Relaxed structures from a DFT study of gaseous InF3; name: indium trifluoride

They can include metastable forms and fragments. An ion may have rearranged or come apart. Learned potentials proposed many of the starting structures.

The cation of InF3 (3 F and 1 In atoms, charge +1, doublet), relaxed in ωB97X-D3(BJ):
4
pbc="F F F"
In -0.14 -0.166 0.34
F 0.062 -0.25 -1.643
F 0.835 1.288 -0.637
F -0.757 -0.872 1.94

The anion of InF3 (3 F and 1 In atoms, charge -1, doublet), relaxed in ωB97X-D3(BJ):
4
pbc="F F F"
In -0.552 -0.026 -0.185
F 0.703 -1.114 -1.341
F 0.176 1.863 -0.175
F -0.326 -0.723 1.701
